Crystal record: BeZnGeTe4 (I-4)

BeZnGeTe4 was built from BeHgGeSe4 (I-4; itself a constructed crystal) by replacing Se by Te, then replacing Hg by Zn.

Our DFT code relaxed the cell in HSE06, with our DFT code's soft PAW datasets, plane waves to 420 eV, Gaussian smearing of 0.02 eV, and energies, forces and stresses corrected to twice the k-points along each axis by r2SCAN's change. A copy was also relaxed with r2SCAN (our DFT code) and the machine-learned potential PET-MAD-S 1.6.

Computing times, on virtual CPUs of a shared AMD EPYC server
Method | k-points | One run
HSE06 (our DFT code) | 4×4×4 | 80 s on 2 CPUs
r2SCAN (our DFT code) | 6×6×6 | 77 s on 1 CPU
TASK (GPAW) | 6×6×6 | not given
mBEEF (VASP) | 6×6×6 | not given
r2SCAN0 (our DFT code) | 3×3×3 | 90 s on 1 CPU
PET-MAD-S 1.6 | n/a | under 1 s on 1 CPU
One run is the wall time to compute the 7-atom cell from scratch, at fixed geometry with those k-points, plus any analysis of its bands, orbitals and charges, which differs between methods. Semilocal runs correct the energies, forces and stresses of HSE06 (our DFT code) and r2SCAN0 (our DFT code) for a coarse k-mesh, and a single run's time leaves them out.

Spin-orbit coupling is left out of the properties listed below, though the crystal holds Te.

The crystal is tetragonal (I-4). Its primitive cell in POSCAR format:
BeZnGeTe4
1.0
-2.9543 2.9543 5.7478
2.9543 -2.9543 5.7478
2.9543 2.9543 -5.7478
Be Ge Te Zn
1 1 4 1
Direct
0.25 0.75 0.5
0.5 0.5 0
0.1132 0.6025 0.9963
0.3975 0.3938 0.5107
0.6062 0.1169 0.0037
0.8831 0.8868 0.4893
0 0 0

At 0 K, HSE06 finds no imaginary vibration at the zone centre.

Band gap (eV): HSE06 gives 0.86, r2SCAN gives 0.45
Formation energy (eV/atom): HSE06 gives −0.325, r2SCAN gives −0.296, PET-MAD-S 1.6 gives −0.311
Volume per atom (Å³): HSE06 gives 28.67, r2SCAN gives 28.74, PET-MAD-S 1.6 gives 28.70
Bulk modulus (GPa): PET-MAD-S 1.6 gives 36
Harmonic-mean electron mass (m_e): r2SCAN gives 0.295

r2SCAN0 typically makes a semiconductor's gap 0.7 eV too wide. The hybrid r2SCAN0 in our DFT code disagrees on the band gap, giving 1.73 eV. WC in the program GPAW disagrees on the band gap, giving 0.00 eV.